Relaxed structures from a DFT study of monolayer BN on a polar monolayer of CuInP2Se6; √7×√7 on 1×1 cells, rotated by 19°, the polar layer strained to fit

They can include metastable forms, forms that only their symmetry keeps from distorting, and reference structures, such as a clean host or a free molecule. Many lattices were held, and may come from another functional.

A free-standing sheet (1 Cu, 1 In, 2 P and 6 Se atoms), relaxed in r2SCAN+rVV10 with the lattice free:
10
Lattice="5.5561 -3.2078 0 5.5561 3.2078 0 0 0 18" pbc="T T F"
Se 5.428 -1.111 7.251
Se 1.88 -0.938 7.251
Se 3.804 2.049 7.251
P 0 0 7.829
In 7.408 0 8.735
P 0 0 10.078
Cu 3.704 0 10.306
Se 7.3 -2.016 10.753
Se 9.208 0.914 10.753
Se 5.716 1.102 10.753

A free-standing sheet (1 Cu, 1 In, 2 P and 6 Se atoms), relaxed in r2SCAN+rVV10:
10
Lattice="5.7234 -3.3044 0 5.7234 3.3044 0 0 0 18" pbc="T T F"
Se 5.68 -1.195 7.259
Se 1.849 -1.017 7.259
Se 3.918 2.212 7.259
P 0 0 7.835
In 7.631 0 8.759
P 0 0 10.078
Cu 3.816 0 10.305
Se 7.521 -2.135 10.728
Se 9.536 0.972 10.728
Se 5.837 1.163 10.728

A free-standing sheet (1 Cu, 1 In, 2 P and 6 Se atoms), relaxed in rev-vdW-DF2 with the lattice free:
10
Lattice="5.5789 -3.221 0 5.5789 3.221 0 0 0 18" pbc="T T F"
Se 5.401 -1.098 7.238
Se 1.928 -0.908 7.238
Se 3.829 2.006 7.238
P 0 0 7.813
In 7.439 0 8.699
P 0 0 10.084
Cu 3.719 0 10.331
Se 7.334 -1.996 10.766
Se 9.219 0.907 10.766
Se 5.762 1.088 10.766

A free-standing sheet (1 Cu, 1 In, 2 P and 6 Se atoms), relaxed in rev-vdW-DF2:
10
Lattice="5.7482 -3.3187 0 5.7482 3.3187 0 0 0 18" pbc="T T F"
Se 5.656 -1.183 7.245
Se 1.895 -0.988 7.245
Se 3.944 2.171 7.245
P 0 0 7.821
In 7.664 0 8.727
P 0 0 10.085
Cu 3.832 0 10.327
Se 7.56 -2.119 10.742
Se 9.552 0.969 10.742
Se 5.881 1.15 10.742

A free-standing sheet (7 B, 1 Cu, 1 In, 7 N, 2 P and 6 Se atoms), loosely relaxed in rev-vdW-DF2:
24
Lattice="5.7482 -3.3187 0 5.7482 3.3187 0 0 0 21" pbc="T T F"
Se 5.863 -1.153 7.015
Se 9.563 -0.983 7.015
Se 7.566 2.136 7.015
P 7.664 0 7.591
In 3.832 0 8.489
P 7.664 0 9.857
Cu 0 0 10.119
Se 3.726 -2.113 10.51
Se 5.715 0.964 10.51
Se 2.055 1.149 10.51
N 6.843 -2.371 13.997
B 4.105 -1.422 13.985
N 2.737 -0.948 13.984
B 6.569 -0.949 13.979
N 5.2 -0.475 13.984
B 9.033 -0.474 13.979
B 0 0 14
N 7.664 0 13.963
B 2.464 0.474 13.985
N 10.128 0.474 13.997
B 4.927 0.948 13.985
N 3.559 1.422 13.984
B 7.39 1.423 13.979
N 6.022 1.897 13.997

A free-standing sheet (7 B, 1 Cu, 1 In, 7 N, 2 P and 6 Se atoms), loosely relaxed in rev-vdW-DF2:
24
Lattice="5.7482 -3.3187 0 5.7482 3.3187 0 0 0 21" pbc="T T F"
Se 5.865 -1.153 7.008
Se 9.563 -0.982 7.008
Se 7.565 2.135 7.008
P 7.664 0 7.586
In 3.832 0 8.478
P 7.664 0 9.852
Cu 0 0 10.113
Se 3.727 -2.11 10.502
Se 5.711 0.964 10.502
Se 2.057 1.146 10.502
B 6.844 -2.37 13.983
N 5.474 -1.896 13.974
N 7.938 -1.422 14.011
B 2.738 -0.949 13.984
N 1.369 -0.474 13.974
B 5.201 -0.474 13.984
N 3.832 0 13.974
B 7.664 0 14.016
N 6.296 0.474 14.011
B 10.127 0.474 13.983
N 8.759 0.948 14.011
B 3.558 1.422 13.984
B 6.022 1.896 13.983
N 4.653 2.37 13.974

A free-standing sheet (7 B, 1 Cu, 1 In, 7 N, 2 P and 6 Se atoms), loosely relaxed in rev-vdW-DF2:
24
Lattice="5.7482 -3.3187 0 5.7482 3.3187 0 0 0 21" pbc="T T F"
Se 5.865 -1.153 7.007
Se 9.562 -0.982 7.007
Se 7.566 2.135 7.007
P 7.664 0 7.584
In 3.832 0 8.477
P 7.664 0 9.851
Cu 0 0 10.111
Se 3.728 -2.11 10.5
Se 5.712 0.965 10.5
Se 2.057 1.145 10.5
N 5.474 -1.896 13.974
B 4.105 -1.422 13.987
N 7.938 -1.422 14.014
B 6.57 -0.948 14.003
N 1.369 -0.474 13.974
B 9.032 -0.474 14.003
B 0 0 13.972
N 3.832 0 13.981
B 2.464 0.475 13.987
N 6.296 0.474 14.014
B 4.928 0.948 13.987
N 8.759 0.948 14.014
B 7.391 1.421 14.003
N 4.653 2.37 13.974

A free-standing sheet (7 B, 1 Cu, 1 In, 7 N, 2 P and 6 Se atoms), loosely relaxed in rev-vdW-DF2:
24
Lattice="5.7482 -3.3187 0 5.7482 3.3187 0 0 0 21" pbc="T T F"
Se 5.863 -1.154 7.021
Se 9.564 -0.983 7.021
Se 7.566 2.137 7.021
P 7.664 0 7.594
In 3.832 0 8.496
P 7.664 0 9.858
Cu 0 0 10.149
Se 3.72 -2.112 10.52
Se 5.717 0.959 10.52
Se 2.059 1.153 10.52
B 6.844 -2.37 13.97
N 4.107 -1.422 13.994
B 2.738 -0.948 13.985
N 6.569 -0.948 13.967
B 5.201 -0.473 13.985
N 9.033 -0.474 13.967
N 0 0 13.958
B 7.664 0 13.964
N 2.463 0.473 13.994
B 10.127 0.475 13.97
N 4.926 0.949 13.994
B 3.558 1.422 13.985
N 7.391 1.422 13.967
B 6.022 1.896 13.97

A free-standing sheet (7 B, 1 Cu, 1 In, 7 N, 2 P and 6 Se atoms), loosely relaxed in rev-vdW-DF2:
24
Lattice="5.7482 -3.3187 0 5.7482 3.3187 0 0 0 21" pbc="T T F"
Se 5.864 -1.153 7.014
Se 9.563 -0.983 7.014
Se 7.566 2.136 7.014
P 7.664 0 7.59
In 3.832 0 8.488
P 7.664 0 9.856
Cu 0 0 10.116
Se 3.726 -2.113 10.509
Se 5.715 0.965 10.509
Se 2.055 1.148 10.509
N 6.843 -2.371 13.999
B 5.474 -1.897 13.995
B 7.938 -1.423 13.979
N 2.737 -0.948 13.985
B 1.368 -0.474 13.995
N 5.2 -0.475 13.985
B 3.832 0 13.983
N 7.664 0 13.968
B 6.295 0.474 13.979
N 10.128 0.474 13.999
B 8.759 0.949 13.979
N 3.559 1.422 13.985
N 6.022 1.897 13.999
B 4.653 2.371 13.995

A free-standing sheet (7 B, 1 Cu, 1 In, 7 N, 2 P and 6 Se atoms), relaxed in r2SCAN+rVV10:
24
Lattice="5.7234 -3.3044 0 5.7234 3.3044 0 0 0 21" pbc="T T F"
Se 5.83 -1.099 7.033
Se 9.484 -1.01 7.033
Se 7.58 2.11 7.033
P 7.631 0 7.609
In 3.816 0 8.519
P 7.631 0 9.852
Cu 0 0 10.166
Se 3.697 -2.124 10.505
Se 5.714 0.959 10.505
Se 2.036 1.165 10.505
N 0 0 13.941
B 5.451 -1.887 13.959
N 4.089 -1.416 13.983
B 7.904 -1.417 13.962
N 6.541 -0.944 13.958
B 1.364 -0.472 13.959
N 8.994 -0.472 13.958
B 3.816 0 13.984
N 2.453 0.471 13.983
B 6.268 0.472 13.962
N 4.905 0.945 13.983
B 8.722 0.944 13.962
N 7.359 1.416 13.958
B 4.633 2.36 13.959

A free-standing sheet (7 B, 1 Cu, 1 In, 7 N, 2 P and 6 Se atoms), loosely relaxed in rev-vdW-DF2:
24
Lattice="5.7482 -3.3187 0 5.7482 3.3187 0 0 0 21" pbc="T T F"
Se 3.964 -2.167 7.006
Se 1.89 0.969 7.006
Se 5.643 1.197 7.006
Cu 7.664 0 7.421
P 3.832 0 7.667
In 0 0 9.015
P 3.832 0 9.934
Se 2.023 -1.148 10.504
Se 5.731 -0.993 10.504
Se 3.742 2.141 10.504
N 6.843 -2.37 13.977
B 4.106 -1.422 14.001
N 2.738 -0.948 14.011
B 6.569 -0.948 13.986
N 5.2 -0.474 14.011
B 9.033 -0.475 13.986
B 0 0 13.973
N 7.664 0 13.976
B 2.464 0.474 14.001
N 10.128 0.474 13.977
B 4.927 0.948 14.001
N 3.558 1.422 14.011
B 7.391 1.423 13.986
N 6.022 1.896 13.977

A free-standing sheet (7 B, 1 Cu, 1 In, 7 N, 2 P and 6 Se atoms), loosely relaxed in rev-vdW-DF2:
24
Lattice="5.7482 -3.3187 0 5.7482 3.3187 0 0 0 21" pbc="T T F"
Se 3.966 -2.169 7.007
Se 1.887 0.968 7.007
Se 5.643 1.2 7.007
Cu 7.664 0 7.419
P 3.832 0 7.665
In 0 0 9.023
P 3.832 0 9.93
Se 2.031 -1.158 10.5
Se 5.735 -0.981 10.5
Se 3.73 2.139 10.5
B 6.843 -2.371 14.006
N 5.475 -1.897 14.015
N 7.938 -1.423 13.981
B 2.736 -0.948 13.988
N 1.368 -0.474 14.015
B 5.201 -0.475 13.988
N 3.832 0 13.978
B 7.664 0 13.981
N 6.296 0.474 13.981
B 10.129 0.474 14.006
N 8.759 0.948 13.981
B 3.559 1.423 13.988
B 6.022 1.897 14.006
N 4.654 2.371 14.015

A free-standing sheet (7 B, 1 Cu, 1 In, 7 N, 2 P and 6 Se atoms), loosely relaxed in rev-vdW-DF2:
24
Lattice="5.7482 -3.3187 0 5.7482 3.3187 0 0 0 21" pbc="T T F"
Se 3.966 -2.169 7.008
Se 1.887 0.968 7.008
Se 5.643 1.2 7.008
Cu 7.664 0 7.42
P 3.832 0 7.666
In 0 0 9.024
P 3.832 0 9.932
Se 2.031 -1.158 10.501
Se 5.735 -0.981 10.501
Se 3.73 2.139 10.501
N 5.475 -1.897 14.01
B 4.107 -1.423 13.985
N 7.938 -1.423 13.979
B 6.569 -0.949 13.987
N 1.368 -0.474 14.01
B 9.033 -0.474 13.987
B 0 0 14.014
N 3.832 0 13.968
B 2.463 0.473 13.985
N 6.295 0.474 13.979
B 4.927 0.949 13.985
N 8.759 0.948 13.979
B 7.39 1.423 13.987
N 4.654 2.371 14.01

A free-standing sheet (7 B, 1 Cu, 1 In, 7 N, 2 P and 6 Se atoms), loosely relaxed in rev-vdW-DF2:
24
Lattice="5.7482 -3.3187 0 5.7482 3.3187 0 0 0 21" pbc="T T F"
Se 3.966 -2.169 7.017
Se 1.887 0.969 7.017
Se 5.644 1.2 7.017
Cu 7.664 0 7.431
P 3.832 0 7.672
In 0 0 9.034
P 3.832 0 9.936
Se 2.03 -1.152 10.517
Se 5.731 -0.985 10.517
Se 3.735 2.137 10.517
B 6.843 -2.371 13.981
N 4.105 -1.422 13.984
B 2.737 -0.948 13.985
N 6.57 -0.948 13.995
B 5.201 -0.475 13.985
N 9.033 -0.473 13.995
N 0 0 13.972
B 7.664 0 13.998
N 2.464 0.475 13.984
B 10.128 0.475 13.981
N 4.927 0.948 13.984
B 3.559 1.423 13.985
N 7.39 1.422 13.995
B 6.021 1.896 13.981

A free-standing sheet (7 B, 1 Cu, 1 In, 7 N, 2 P and 6 Se atoms), loosely relaxed in rev-vdW-DF2:
24
Lattice="5.7482 -3.3187 0 5.7482 3.3187 0 0 0 21" pbc="T T F"
Se 3.964 -2.167 7.008
Se 1.89 0.969 7.008
Se 5.643 1.198 7.008
Cu 7.664 0 7.423
P 3.832 0 7.669
In 0 0 9.018
P 3.832 0 9.936
Se 2.023 -1.15 10.506
Se 5.732 -0.991 10.506
Se 3.741 2.141 10.506
N 6.843 -2.37 13.976
B 5.474 -1.896 13.984
B 7.938 -1.423 13.986
N 2.738 -0.948 14.01
B 1.369 -0.474 13.984
N 5.2 -0.474 14.01
B 3.832 0 14.016
N 7.664 0 13.971
B 6.295 0.474 13.986
N 10.128 0.474 13.976
B 8.759 0.949 13.986
N 3.558 1.422 14.01
N 6.022 1.896 13.976
B 4.653 2.37 13.984

A free-standing sheet (7 B, 1 Cu, 1 In, 7 N, 2 P and 6 Se atoms), relaxed in r2SCAN+rVV10:
24
Lattice="5.7234 -3.3044 0 5.7234 3.3044 0 0 0 21" pbc="T T F"
Se 3.929 -2.141 7.028
Se 1.904 0.973 7.028
Se 5.613 1.169 7.028
Cu 7.631 0 7.456
P 3.816 0 7.677
In 0 0 8.997
P 3.816 0 9.919
Se 2.012 -1.099 10.495
Se 5.669 -1.012 10.495
Se 3.766 2.111 10.495
B 5.451 -1.888 13.962
N 4.087 -1.416 13.967
B 7.904 -1.416 13.975
N 6.541 -0.944 13.979
B 1.363 -0.472 13.962
N 8.994 -0.471 13.979
N 0 0 13.953
B 3.816 0 13.967
N 2.453 0.473 13.967
B 6.268 0.472 13.975
N 4.906 0.944 13.967
B 8.721 0.944 13.975
N 7.358 1.416 13.979
B 4.633 2.36 13.962

A free-standing sheet (7 B, 1 Cu, 1 In, 7 N, 2 P and 6 Se atoms), relaxed in rev-vdW-DF2:
24
Lattice="5.7482 -3.3187 0 5.7482 3.3187 0 0 0 21" pbc="T T F"
Se 5.865 -1.154 7.032
Se 9.564 -0.981 7.032
Se 7.564 2.136 7.032
P 7.664 0 7.607
In 3.832 0 8.501
P 7.664 0 9.871
Cu 0 0 10.191
Se 3.719 -2.108 10.532
Se 5.714 0.956 10.532
Se 2.063 1.152 10.532
N 0 0 13.95
B 5.475 -1.896 13.965
N 4.107 -1.422 13.987
B 7.938 -1.423 13.967
N 6.57 -0.948 13.962
B 1.369 -0.475 13.965
N 9.032 -0.474 13.962
B 3.832 0 13.99
N 2.463 0.473 13.987
B 6.295 0.474 13.967
N 4.926 0.949 13.987
B 8.76 0.949 13.967
N 7.391 1.422 13.962
B 4.652 2.37 13.965

A free-standing sheet (7 B, 1 Cu, 1 In, 7 N, 2 P and 6 Se atoms), relaxed in rev-vdW-DF2:
24
Lattice="5.7482 -3.3187 0 5.7482 3.3187 0 0 0 21" pbc="T T F"
Se 3.966 -2.169 7.025
Se 1.887 0.969 7.025
Se 5.644 1.2 7.025
Cu 7.664 0 7.44
P 3.832 0 7.68
In 0 0 9.043
P 3.832 0 9.944
Se 2.031 -1.154 10.523
Se 5.732 -0.983 10.523
Se 3.733 2.137 10.523
B 5.474 -1.896 13.967
N 4.105 -1.422 13.973
B 7.938 -1.422 13.981
N 6.57 -0.949 13.984
B 1.369 -0.474 13.967
N 9.033 -0.473 13.984
N 0 0 13.959
B 3.832 0 13.972
N 2.464 0.475 13.973
B 6.295 0.474 13.981
N 4.927 0.948 13.973
B 8.759 0.949 13.981
N 7.39 1.422 13.984
B 4.653 2.37 13.967

A free-standing sheet (1 Cu, 1 In, 2 P and 6 Se atoms), relaxed in optB86b-vdW with the lattice free:
10
Lattice="5.5702 -3.216 0 5.5702 3.216 0 0 0 18" pbc="T T F"
Se 5.391 -1.092 7.243
Se 1.928 -0.907 7.243
Se 3.821 1.999 7.243
P 0 0 7.816
In 7.427 0 8.706
P 0 0 10.085
Cu 3.713 0 10.305
Se 7.326 -1.993 10.766
Se 9.204 0.909 10.766
Se 5.752 1.084 10.766

A free-standing sheet (1 Cu, 1 In, 2 P and 6 Se atoms), relaxed in optB86b-vdW:
10
Lattice="5.7516 -3.3207 0 5.7516 3.3207 0 0 0 18" pbc="T T F"
Se 5.664 -1.184 7.248
Se 1.894 -0.993 7.248
Se 3.945 2.177 7.248
P 0 0 7.821
In 7.669 0 8.733
P 0 0 10.083
Cu 3.834 0 10.303
Se 7.567 -2.124 10.737
Se 9.56 0.974 10.737
Se 5.88 1.151 10.737

A free-standing sheet (7 B, 1 Cu, 1 In, 7 N, 2 P and 6 Se atoms), relaxed in optB86b-vdW:
24
Lattice="5.7516 -3.3207 0 5.7516 3.3207 0 0 0 21" pbc="T T F"
Se 5.866 -1.151 7.043
Se 9.567 -0.985 7.043
Se 7.573 2.137 7.043
P 7.669 0 7.615
In 3.834 0 8.514
P 7.669 0 9.877
Cu 0 0 10.176
Se 3.723 -2.113 10.536
Se 5.72 0.96 10.536
Se 2.06 1.153 10.536
N 0 0 13.94
B 5.478 -1.897 13.956
N 4.109 -1.423 13.979
B 7.943 -1.424 13.957
N 6.574 -0.948 13.952
B 1.37 -0.475 13.956
N 9.038 -0.474 13.952
B 3.834 0 13.982
N 2.465 0.473 13.979
B 6.299 0.475 13.957
N 4.929 0.949 13.979
B 8.765 0.949 13.957
N 7.395 1.423 13.952
B 4.655 2.372 13.956

A free-standing sheet (7 B, 1 Cu, 1 In, 7 N, 2 P and 6 Se atoms), relaxed in optB86b-vdW:
24
Lattice="5.7516 -3.3207 0 5.7516 3.3207 0 0 0 21" pbc="T T F"
Se 3.963 -2.171 7.034
Se 1.89 0.974 7.034
Se 5.65 1.197 7.034
Cu 7.669 0 7.47
P 3.834 0 7.686
In 0 0 9.041
P 3.834 0 9.948
Se 2.03 -1.151 10.524
Se 5.733 -0.987 10.524
Se 3.74 2.138 10.524
N 0 0 13.95
B 5.477 -1.898 13.959
N 4.108 -1.423 13.964
B 7.943 -1.423 13.973
N 6.574 -0.949 13.977
B 1.369 -0.474 13.959
N 9.038 -0.474 13.977
B 3.834 0 13.964
N 2.465 0.475 13.964
B 6.299 0.474 13.973
N 4.93 0.948 13.964
B 8.764 0.949 13.973
N 7.394 1.423 13.977
B 4.656 2.372 13.959
